Relaxed structures from a DFT study of these cases:
- RuO4 adsorbed on a full inhibitor layer of 1-hexyne (bound by BuCCH → C6H9* + ½ H2; 6.1 per nm²) on bare Cu(111)
- the reaction RuO4 → RuO3* + O* at a full inhibitor layer of 1-hexyne (bound by BuCCH → C6H9* + ½ H2; 6.1 per nm²) on bare Cu(111)
- the reaction RuO4 → RuO4* (between the inhibitors) at a full inhibitor layer of 1-hexyne (bound by BuCCH → C6H9* + ½ H2; 6.1 per nm²) on bare Cu(111)
- the reaction [C6H8]H* + RuO4 → [C6H8]ORuO2(OH)* at a full inhibitor layer of 1-hexyne (bound by BuCCH → C6H9* + ½ H2; 6.1 per nm²) on bare Cu(111)
- RuO4 adsorbed on a full inhibitor layer of 1-hexyne (bound by BuCCH → C6H9* + ½ H2; 6.1 per nm²), less one molecule per cell, on bare Cu(111)
- the reaction RuO4 → RuO3* + O* at a full inhibitor layer of 1-hexyne (bound by BuCCH → C6H9* + ½ H2; 6.1 per nm²), less one molecule per cell, on bare Cu(111)

They can include metastable forms and reference structures, such as a clean host or a free molecule. Learned potentials proposed many of the starting structures, and made any amorphous part.

A slab (C54Cu108H81O4Ru), relaxed in r2SCAN+rVV10 with the first 54 atoms held:
248
Lattice="13.0813 0 0 -6.5407 11.3288 0 0 0 30" pbc="T T F"
Cu 2.907 0 6
Cu 7.267 0 6
Cu 11.628 0 6
Cu 0.727 1.259 6
Cu 5.087 1.259 6
Cu 9.448 1.259 6
Cu -1.454 2.518 6
Cu 2.907 2.518 6
Cu 7.267 2.518 6
Cu 0.727 3.776 6
Cu 5.087 3.776 6
Cu 9.448 3.776 6
Cu -1.454 5.035 6
Cu 2.907 5.035 6
Cu 7.267 5.035 6
Cu -3.634 6.294 6
Cu 0.727 6.294 6
Cu 5.087 6.294 6
Cu -1.454 7.553 6
Cu 2.907 7.553 6
Cu 7.267 7.553 6
Cu -3.634 8.811 6
Cu 0.727 8.811 6
Cu 5.087 8.811 6
Cu -5.814 10.07 6
Cu -1.453 10.07 6
Cu 2.907 10.07 6
Cu 1.454 0 8.056
Cu 5.814 0 8.056
Cu 10.174 0 8.056
Cu -0.727 1.259 8.056
Cu 3.634 1.259 8.056
Cu 7.994 1.259 8.056
Cu 1.454 2.518 8.056
Cu 5.814 2.518 8.056
Cu 10.174 2.518 8.056
Cu -0.727 3.776 8.056
Cu 3.634 3.776 8.056
Cu 7.994 3.776 8.056
Cu -2.907 5.035 8.056
Cu 1.454 5.035 8.056
Cu 5.814 5.035 8.056
Cu -0.727 6.294 8.056
Cu 3.634 6.294 8.056
Cu 7.994 6.294 8.056
Cu -2.907 7.553 8.056
Cu 1.454 7.553 8.056
Cu 5.814 7.553 8.056
Cu -5.087 8.811 8.056
Cu -0.727 8.811 8.056
Cu 3.634 8.811 8.056
Cu -2.907 10.07 8.056
Cu 1.454 10.07 8.056
Cu 5.814 10.07 8.056
Cu 2.175 1.253 10.069
Cu 6.536 1.253 10.069
Cu 10.896 1.254 10.069
Cu 0 2.509 10.124
Cu 4.36 2.508 10.125
Cu 8.721 2.509 10.126
Cu 2.173 3.763 10.124
Cu 6.534 3.763 10.124
Cu 10.894 3.764 10.125
Cu -0.005 5.03 10.069
Cu 4.355 5.03 10.069
Cu 8.716 5.029 10.07
Cu -2.18 6.287 10.126
Cu 2.18 6.286 10.125
Cu 6.54 6.284 10.125
Cu -0.008 7.541 10.126
Cu 4.353 7.54 10.125
Cu 8.713 7.539 10.124
Cu -2.186 8.806 10.069
Cu 2.175 8.806 10.069
Cu 6.535 8.806 10.069
Cu -4.362 10.061 10.123
Cu 0 10.062 10.125
Cu 4.36 10.062 10.126
Cu -2.187 11.315 10.123
Cu 2.173 11.317 10.126
Cu 6.533 11.317 10.125
Cu 7.262 0.001 12.173
Cu 11.621 0.004 12.175
Cu 5.091 1.247 12.153
Cu 0.729 1.251 12.152
Cu 9.451 1.25 12.154
Cu -1.448 2.52 12.153
Cu 2.914 2.518 12.153
Cu 7.274 2.517 12.153
Cu 0.722 3.777 12.169
Cu 5.085 3.774 12.167
Cu 9.443 3.777 12.174
Cu -1.451 5.028 12.152
Cu 2.91 5.026 12.151
Cu 7.272 5.024 12.154
Cu -3.628 6.293 12.153
Cu 0.732 6.296 12.153
Cu 5.093 6.294 12.154
Cu 7.263 7.55 12.167
Cu -1.46 7.556 12.176
Cu 2.903 7.553 12.171
Cu -3.634 8.8 12.151
Cu 0.73 8.803 12.153
Cu 5.09 8.803 12.153
Cu -5.81 10.074 12.153
Cu -1.447 10.068 12.152
Cu 2.913 10.072 12.154
Cu -3.636 11.325 12.165
C 2.26 1.131 13.58
C 6.614 1.147 13.588
C 10.972 1.154 13.59
C 0.074 4.92 13.583
C 4.438 4.912 13.583
C 8.796 4.922 13.591
C -2.118 8.705 13.587
C 2.255 8.696 13.586
C 6.622 8.692 13.581
C 1.97 1.858 14.545
C 6.354 1.857 14.574
C 10.709 1.851 14.584
C -0.209 5.634 14.559
C 4.152 5.627 14.557
C 8.533 5.62 14.585
C -2.41 9.405 14.571
C 1.984 9.414 14.563
C 6.351 9.419 14.553
H 2.1 3.635 15.621
C 1.64 2.641 15.715
H 0.556 2.822 15.729
H 6.537 3.612 15.68
H 10.875 3.602 15.698
C -0.536 6.404 15.74
C 3.817 6.396 15.736
H -1.616 6.6 15.748
H 2.734 6.583 15.742
H -0.061 7.392 15.666
H 4.283 7.388 15.662
H 8.69 7.383 15.68
C 1.668 10.19 15.743
C 6.025 10.183 15.737
H 4.952 10.414 15.725
H -2.289 11.162 15.682
H 2.158 11.171 15.668
H 6.534 11.156 15.692
C 6.041 2.634 15.754
C 10.398 2.615 15.773
H 9.317 2.815 15.792
H 4.965 2.852 15.758
C 8.217 6.395 15.766
H 7.136 6.591 15.781
C -2.737 10.162 15.761
H -3.822 10.329 15.793
H 0.59 10.402 15.751
H 3.167 1.829 17.008
C 2.081 1.975 17.025
H 0.972 5.551 17.028
H 5.329 5.577 17.044
C -0.113 5.705 17.04
C 4.24 5.702 17.039
H 5.936 8.447 17.013
H -1.179 9.339 17.005
H 3.161 9.317 17.035
C 6.392 9.444 17.032
C -2.267 9.468 17.048
C 2.079 9.487 17.045
H 5.979 0.938 17.088
H 10.383 0.912 17.098
H 1.645 0.971 17.087
H 7.524 1.76 17.061
H 11.912 1.759 17.056
C 6.441 1.931 17.06
C 10.827 1.913 17.07
H -0.557 4.704 17.069
H 3.821 4.691 17.058
H 8.202 4.712 17.119
H 9.731 5.559 17.062
C 8.646 5.713 17.073
H -2.687 8.457 17.082
H 1.618 8.493 17.076
H 7.475 9.277 17.06
H 2.098 3.793 18.171
H -0.079 7.489 18.236
H 4.202 7.486 18.235
H 8.685 7.515 18.246
H 4.871 10.382 18.22
H 2.147 11.268 18.248
C 6.036 2.72 18.296
C 10.426 2.687 18.318
C 1.683 2.781 18.252
H 9.34 2.835 18.315
H 0.594 2.909 18.259
H 4.954 2.895 18.27
H 6.496 3.715 18.259
H 10.86 3.693 18.276
C -0.517 6.485 18.281
C 3.798 6.469 18.276
C 8.244 6.513 18.304
H -1.602 6.639 18.272
H 2.708 6.584 18.257
H 7.159 6.67 18.292
C -2.645 10.225 18.314
C 5.947 10.183 18.285
C 1.685 10.275 18.286
H 0.603 10.452 18.27
H -2.254 11.247 18.257
H 6.429 11.167 18.324
H -3.736 10.329 18.368
C 2.136 2.129 19.547
H -1.046 9.407 19.531
H 3.222 2.019 19.584
C 6.411 2.025 19.597
C 10.85 1.995 19.607
H 0.977 5.671 19.634
H 5.31 5.696 19.63
C -0.107 5.803 19.578
C 4.222 5.798 19.575
C 8.653 5.852 19.612
H 5.775 8.429 19.553
H 3.154 9.43 19.644
C 6.257 9.41 19.558
C -2.131 9.543 19.574
C 2.073 9.577 19.581
H 5.926 1.048 19.68
H 10.396 1.004 19.693
H 1.704 1.132 19.655
H 7.491 1.865 19.664
H 11.933 1.858 19.657
H -0.559 4.811 19.666
H 3.794 4.796 19.663
H 8.184 4.87 19.723
H 9.736 5.704 19.659
H -2.584 8.558 19.705
H 1.602 8.593 19.655
H 7.33 9.244 19.673
H 1.831 2.704 20.422
H -0.417 6.386 20.447
H 3.9 6.374 20.444
H 5.922 9.951 20.443
H 6.106 2.612 20.465
H 10.551 2.571 20.484
H 8.366 6.463 20.469
H -2.359 10.132 20.463
H 1.765 10.157 20.452
O 0.515 0.324 21.82
O 3.289 0.444 21.942
O -4.529 9.314 21.883
Ru -4.63 10.914 22.469
O -4.706 10.913 24.163

A slab (C54Cu108H81O4Ru), relaxed in r2SCAN+rVV10 with the first 54 atoms held:
248
Lattice="13.0813 0 0 -6.5407 11.3288 0 0 0 30" pbc="T T F"
Cu 2.907 0 6
Cu 7.267 0 6
Cu 11.628 0 6
Cu 0.727 1.259 6
Cu 5.087 1.259 6
Cu 9.448 1.259 6
Cu -1.454 2.518 6
Cu 2.907 2.518 6
Cu 7.267 2.518 6
Cu 0.727 3.776 6
Cu 5.087 3.776 6
Cu 9.448 3.776 6
Cu -1.454 5.035 6
Cu 2.907 5.035 6
Cu 7.267 5.035 6
Cu -3.634 6.294 6
Cu 0.727 6.294 6
Cu 5.087 6.294 6
Cu -1.454 7.553 6
Cu 2.907 7.553 6
Cu 7.267 7.553 6
Cu -3.634 8.811 6
Cu 0.727 8.811 6
Cu 5.087 8.811 6
Cu -5.814 10.07 6
Cu -1.453 10.07 6
Cu 2.907 10.07 6
Cu 1.454 0 8.056
Cu 5.814 0 8.056
Cu 10.174 0 8.056
Cu -0.727 1.259 8.056
Cu 3.634 1.259 8.056
Cu 7.994 1.259 8.056
Cu 1.454 2.518 8.056
Cu 5.814 2.518 8.056
Cu 10.174 2.518 8.056
Cu -0.727 3.776 8.056
Cu 3.634 3.776 8.056
Cu 7.994 3.776 8.056
Cu -2.907 5.035 8.056
Cu 1.454 5.035 8.056
Cu 5.814 5.035 8.056
Cu -0.727 6.294 8.056
Cu 3.634 6.294 8.056
Cu 7.994 6.294 8.056
Cu -2.907 7.553 8.056
Cu 1.454 7.553 8.056
Cu 5.814 7.553 8.056
Cu -5.087 8.811 8.056
Cu -0.727 8.811 8.056
Cu 3.634 8.811 8.056
Cu -2.907 10.07 8.056
Cu 1.454 10.07 8.056
Cu 5.814 10.07 8.056
Cu 2.174 1.253 10.067
Cu 6.535 1.253 10.067
Cu 10.895 1.253 10.068
Cu -0.002 2.51 10.122
Cu 4.359 2.509 10.121
Cu 8.72 2.51 10.123
Cu 2.173 3.764 10.121
Cu 6.534 3.764 10.121
Cu 10.893 3.764 10.123
Cu -0.007 5.029 10.067
Cu 4.354 5.029 10.067
Cu 8.715 5.029 10.068
Cu -2.182 6.287 10.123
Cu 2.178 6.286 10.122
Cu 6.539 6.285 10.122
Cu -0.008 7.541 10.122
Cu 4.354 7.54 10.122
Cu 8.713 7.539 10.121
Cu -2.188 8.805 10.068
Cu 2.174 8.806 10.067
Cu 6.534 8.806 10.067
Cu -4.364 10.062 10.121
Cu -0.001 10.062 10.123
Cu 4.359 10.064 10.124
Cu -2.187 11.315 10.12
Cu 2.173 11.317 10.122
Cu 6.532 11.317 10.123
Cu 0.72 1.25 12.15
Cu 5.082 1.246 12.15
Cu 2.91 2.512 12.148
Cu -1.461 5.026 12.15
Cu 2.9 5.025 12.15
Cu 0.727 6.288 12.149
Cu -3.644 8.8 12.149
Cu -1.452 10.061 12.15
Cu 11.618 0.002 12.172
Cu 9.44 1.249 12.15
Cu 7.268 2.511 12.15
Cu 11.628 2.513 12.15
Cu 0.72 3.774 12.164
Cu 5.083 3.772 12.163
Cu 9.439 3.774 12.17
Cu 7.263 5.023 12.152
Cu 5.088 6.286 12.15
Cu 9.448 6.287 12.151
Cu 2.9 7.549 12.165
Cu 7.259 7.548 12.163
Cu -1.461 7.552 12.168
Cu 0.721 8.801 12.151
Cu 5.079 8.802 12.151
Cu 2.907 10.066 12.15
Cu 7.265 10.067 12.15
Cu -3.639 11.323 12.16
Cu 0.718 11.326 12.168
C 2.252 1.128 13.573
C 6.604 1.138 13.582
C 10.959 1.148 13.585
C 0.064 4.911 13.578
C 4.427 4.905 13.578
C 8.785 4.914 13.586
C -2.124 8.692 13.58
C 2.247 8.686 13.58
C 6.608 8.684 13.577
C 1.85 1.796 14.54
C 6.211 9.354 14.544
C 6.225 1.79 14.57
C 10.57 1.789 14.575
C 4.01 5.548 14.556
C -0.344 5.557 14.558
C 8.406 5.562 14.576
C -2.547 9.327 14.561
C 1.864 9.35 14.557
C 1.419 2.52 15.717
H 0.327 2.633 15.687
H 9.05 2.615 15.734
H 4.721 2.676 15.702
H 1.82 3.541 15.675
H 6.258 3.509 15.745
H 10.546 3.517 15.736
C -0.785 6.264 15.742
H 2.464 6.343 15.702
C 3.559 6.251 15.738
H -1.875 6.387 15.699
H 6.897 6.429 15.718
H -0.374 7.282 15.724
H 3.939 7.28 15.708
H 8.411 7.3 15.721
H -4.091 10.082 15.741
C 1.447 10.072 15.741
C 5.777 10.068 15.726
H 0.361 10.231 15.699
H 4.696 10.25 15.656
H -2.639 11.056 15.718
H 1.891 11.077 15.719
H 6.242 11.064 15.737
C 5.805 2.507 15.755
C 10.142 2.496 15.764
C 7.986 6.288 15.756
C -2.994 10.017 15.753
H 2.935 1.719 17.029
C 1.846 1.837 17.023
H -0.809 4.544 17.049
H 3.61 4.535 17.048
C -0.382 5.553 17.042
C 3.99 5.563 17.041
H 5.64 8.324 16.988
H 1.372 8.357 17.05
C -2.514 9.335 17.042
H -1.42 9.268 17.022
C 6.107 9.316 17.023
C 1.83 9.353 17.042
H 1.434 0.821 17.054
H 5.697 0.785 17.053
H 10.151 0.778 17.07
H 7.245 1.603 17.087
H 11.651 1.677 17.075
C 6.164 1.777 17.058
C 10.562 1.794 17.064
H 7.937 4.595 17.098
H 0.705 5.419 17.055
H 9.467 5.442 17.081
H 5.083 5.481 17.061
C 8.382 5.596 17.069
H -2.877 8.301 17.056
H 7.186 9.137 17.073
H 2.913 9.188 17.055
H 0.314 2.73 18.236
H 1.815 3.625 18.214
H 2.412 6.384 18.247
H 3.876 7.336 18.244
H 0.327 10.304 18.247
H 4.576 10.265 18.195
C 5.73 2.547 18.297
C 10.11 2.542 18.31
C 1.404 2.61 18.257
H 4.649 2.724 18.252
H 9.019 2.657 18.286
H 6.194 3.54 18.286
H 10.514 3.56 18.286
C -0.825 6.314 18.284
C 3.505 6.306 18.277
H -1.912 6.447 18.257
C 7.957 6.392 18.295
H 6.874 6.557 18.26
H -0.404 7.326 18.255
H 8.409 7.39 18.252
H -4.054 10.108 18.336
C -2.958 10.057 18.306
C 1.408 10.127 18.282
C 5.65 10.058 18.27
H 6.139 11.039 18.309
H -2.616 11.098 18.266
H 1.871 11.12 18.263
C 1.823 1.929 19.549
H -1.348 9.306 19.55
C 5.943 9.289 19.549
H 1.4 0.924 19.618
H 2.909 1.83 19.618
C 6.077 1.83 19.595
C 10.529 1.851 19.601
C -0.425 5.626 19.582
C 3.939 5.644 19.578
H 5.029 5.579 19.642
C 8.332 5.721 19.608
H 5.441 8.317 19.552
H 1.305 8.429 19.632
C -2.439 9.391 19.572
C 1.771 9.417 19.579
H 10.106 0.844 19.668
H 5.594 0.851 19.65
H 7.156 1.673 19.683
H 11.615 1.749 19.671
H -0.857 4.624 19.65
H 3.544 4.628 19.658
H 7.855 4.742 19.704
H 0.66 5.518 19.656
H 9.413 5.565 19.678
H -2.848 8.383 19.686
H 7.013 9.102 19.665
H 2.852 9.275 19.664
H 1.484 2.477 20.429
H 3.59 6.206 20.445
H 5.618 9.844 20.429
H 1.442 9.987 20.449
H 5.75 2.402 20.465
H 10.194 2.408 20.477
H -0.763 6.194 20.45
H 8.031 6.33 20.462
H -2.712 9.961 20.46
O 0.198 0.172 21.868
O -4.859 9.153 21.866
O 2.974 0.271 21.971
Ru -4.947 10.739 22.489
O -5.01 10.699 24.182

A slab (C54Cu108H81O4Ru), relaxed in r2SCAN+rVV10 with the first 54 atoms held:
248
Lattice="13.0813 0 0 -6.5407 11.3288 0 0 0 30" pbc="T T F"
Cu 2.907 0 6
Cu 7.267 0 6
Cu 11.628 0 6
Cu 0.727 1.259 6
Cu 5.087 1.259 6
Cu 9.448 1.259 6
Cu -1.454 2.518 6
Cu 2.907 2.518 6
Cu 7.267 2.518 6
Cu 0.727 3.776 6
Cu 5.087 3.776 6
Cu 9.448 3.776 6
Cu -1.454 5.035 6
Cu 2.907 5.035 6
Cu 7.267 5.035 6
Cu -3.634 6.294 6
Cu 0.727 6.294 6
Cu 5.087 6.294 6
Cu -1.454 7.553 6
Cu 2.907 7.553 6
Cu 7.267 7.553 6
Cu -3.634 8.811 6
Cu 0.727 8.811 6
Cu 5.087 8.811 6
Cu -5.814 10.07 6
Cu -1.453 10.07 6
Cu 2.907 10.07 6
Cu 1.454 0 8.056
Cu 5.814 0 8.056
Cu 10.174 0 8.056
Cu -0.727 1.259 8.056
Cu 3.634 1.259 8.056
Cu 7.994 1.259 8.056
Cu 1.454 2.518 8.056
Cu 5.814 2.518 8.056
Cu 10.174 2.518 8.056
Cu -0.727 3.776 8.056
Cu 3.634 3.776 8.056
Cu 7.994 3.776 8.056
Cu -2.907 5.035 8.056
Cu 1.454 5.035 8.056
Cu 5.814 5.035 8.056
Cu -0.727 6.294 8.056
Cu 3.634 6.294 8.056
Cu 7.994 6.294 8.056
Cu -2.907 7.553 8.056
Cu 1.454 7.553 8.056
Cu 5.814 7.553 8.056
Cu -5.087 8.811 8.056
Cu -0.727 8.811 8.056
Cu 3.634 8.811 8.056
Cu -2.907 10.07 8.056
Cu 1.454 10.07 8.056
Cu 5.814 10.07 8.056
Cu -2.151 3.769 10.032
Cu 2.175 1.247 10.061
Cu 10.893 1.249 10.115
Cu 6.538 1.262 10.096
Cu 8.69 2.448 10.074
Cu 0.01 2.498 10.12
Cu 4.365 2.506 10.121
Cu 2.208 3.757 10.105
Cu 0.007 5.028 10.075
Cu 4.338 5.027 10.106
Cu 8.687 5.055 10.059
Cu -2.205 6.303 10.118
Cu 2.193 6.27 10.12
Cu -0.009 7.528 10.128
Cu 4.355 7.536 10.133
Cu 8.694 7.566 10.128
Cu -2.188 8.801 10.078
Cu 2.181 8.816 10.099
Cu 6.536 8.783 10.103
Cu 4.354 10.043 10.11
Cu -4.378 10.067 10.116
Cu 0.01 10.059 10.097
Cu -2.186 11.311 10.099
Cu 6.512 11.306 10.133
Cu 6.552 3.773 10.171
Cu 6.536 6.284 10.173
Cu 2.194 11.308 10.164
Cu 9.433 3.756 11.876
Cu 5.071 1.252 12.134
Cu 0.753 3.72 12.104
Cu -1.385 5.032 12.071
Cu 2.912 7.545 12.144
Cu 0.722 8.814 12.139
Cu -3.631 8.859 12.139
Cu -1.428 10.086 12.133
Cu -3.643 11.321 12.142
Cu 0.749 11.318 12.141
Cu 0.69 1.213 12.15
Cu 2.903 2.446 12.153
Cu -1.361 2.531 12.156
Cu 5.025 3.76 12.154
Cu 0.711 6.325 12.156
Cu 5.031 6.27 12.165
Cu 9.374 6.369 12.16
Cu -1.459 7.591 12.203
Cu 5.1 8.767 12.151
Cu 7.254 10.048 12.17
Cu 5.076 11.298 12.193
Cu 9.457 1.314 12.303
Cu 7.249 2.473 12.251
Cu 2.841 4.985 12.347
Cu 7.201 5.052 12.327
Cu 2.926 10.027 12.267
Cu 7.243 7.583 12.385
O 10.367 2.982 13.368
O -2.425 5.743 13.516
C 6.417 0.819 13.613
C 2.204 1.088 13.574
C 1.213 4.92 13.582
C 4.561 4.893 13.63
C 2.086 8.429 13.623
C -2.115 8.862 13.561
C 3.704 11.238 13.636
O 7.822 3.683 13.69
C 8.011 6.39 13.732
C 6.461 8.935 13.675
Ru 9.331 4.633 14.319
C 0.557 5.396 14.525
C 5.859 1.391 14.561
C 1.649 1.466 14.616
C 4.209 5.523 14.638
C 1.523 8.912 14.615
C -2.682 9.195 14.61
C 9.923 0.496 14.681
C 6.089 9.266 14.811
C 8.108 6.122 14.996
H -1.279 5.977 15.265
H 4.292 2.286 15.613
H 10.072 2.338 15.563
C -0.235 5.938 15.604
H 2.65 6.427 15.642
H 8.497 1.613 15.672
H -0.042 1.933 15.745
C 5.37 2.103 15.721
H 5.849 3.093 15.732
H -0.108 9.571 15.731
H 1.278 10.64 15.715
C 9.57 1.381 15.76
C 1.054 1.982 15.827
C 3.704 6.176 15.823
H 0.07 6.982 15.758
H -4.379 9.505 15.765
C 0.989 9.582 15.78
H 1.295 3.051 15.887
O 9.991 4.296 15.902
C -3.287 9.592 15.857
H 4.44 9.795 15.932
H 4.22 7.134 15.969
C 5.534 9.82 16.032
H -3.086 10.66 16.014
H 5.786 10.889 16.049
H 6.44 6.522 16.167
C 7.527 6.456 16.306
H 7.847 7.473 16.56
H -0.569 4.155 16.747
H 3.251 4.385 16.931
C -0.151 5.15 16.916
H -3.111 7.738 16.945
H 5.127 0.404 17.039
C 5.663 1.36 17.033
H -1.687 8.74 17.026
H 1.236 0.219 17.071
H 6.727 1.108 17.064
C 1.526 1.275 17.106
H 2.621 1.289 17.138
C 3.831 5.304 17.081
H 1.213 7.924 17.146
C -2.78 8.775 17.055
C 1.473 8.986 17.11
H 2.568 9.024 17.145
C 9.916 0.96 17.184
H 7.498 4.513 17.236
H 0.899 5.023 17.208
H 4.873 4.99 17.198
H 11.002 0.847 17.264
H 5.635 8.132 17.378
C 5.951 9.178 17.361
H 7.042 9.161 17.425
H 2.95 11.308 17.416
H 8.94 5.423 17.55
C 7.856 5.524 17.467
H -1.969 5.909 17.722
H 9.891 2.96 17.958
C -0.924 5.828 18.035
H 8.37 2.127 18.122
C 9.454 1.988 18.21
H 4.233 2.435 18.23
H 5.835 3.131 18.228
H 2.32 6.333 18.214
H -0.557 6.853 18.168
H -0.128 1.911 18.324
C 5.298 2.177 18.263
C 3.36 6.018 18.34
H -0.206 9.674 18.264
C 0.888 9.686 18.329
H 1.171 10.743 18.318
C 0.969 1.931 18.36
H 1.242 2.991 18.36
C -3.241 9.349 18.387
H -4.333 9.429 18.392
H 3.936 6.943 18.467
H 4.3 9.938 18.512
H -2.872 10.378 18.483
C 5.391 9.895 18.58
H 5.729 10.936 18.578
H 6.186 6.076 18.72
C 7.278 6.004 18.788
H 7.629 7.023 18.984
H -1.249 4.068 19.257
C -0.836 5.076 19.355
H 2.877 4.25 19.502
H -3.158 7.494 19.506
H 5.1 0.499 19.632
C 1.464 1.274 19.64
C 5.617 1.461 19.569
C 9.808 1.586 19.635
C 3.482 5.157 19.591
C -2.791 8.521 19.583
H -1.701 8.473 19.647
C 1.333 9.048 19.638
H 1.195 0.215 19.672
H 2.553 1.337 19.715
H 6.688 1.262 19.656
H 0.202 4.978 19.688
H 1.013 8.004 19.696
H 2.423 9.061 19.732
H 10.891 1.49 19.759
H 7.308 4.078 19.792
H 4.516 4.845 19.759
H 9.366 0.619 19.897
H 5.415 8.208 19.95
C 5.791 9.233 19.892
C 7.666 5.1 19.951
H 6.878 9.186 19.999
H 8.754 5.047 20.051
H -1.391 5.588 20.145
H 5.318 2.058 20.433
H 9.456 2.323 20.36
H 1.04 1.753 20.525
H 3.145 5.696 20.479
H -3.162 8.941 20.521
H 0.917 9.573 20.5
H 5.396 9.784 20.748
H 7.257 5.455 20.899
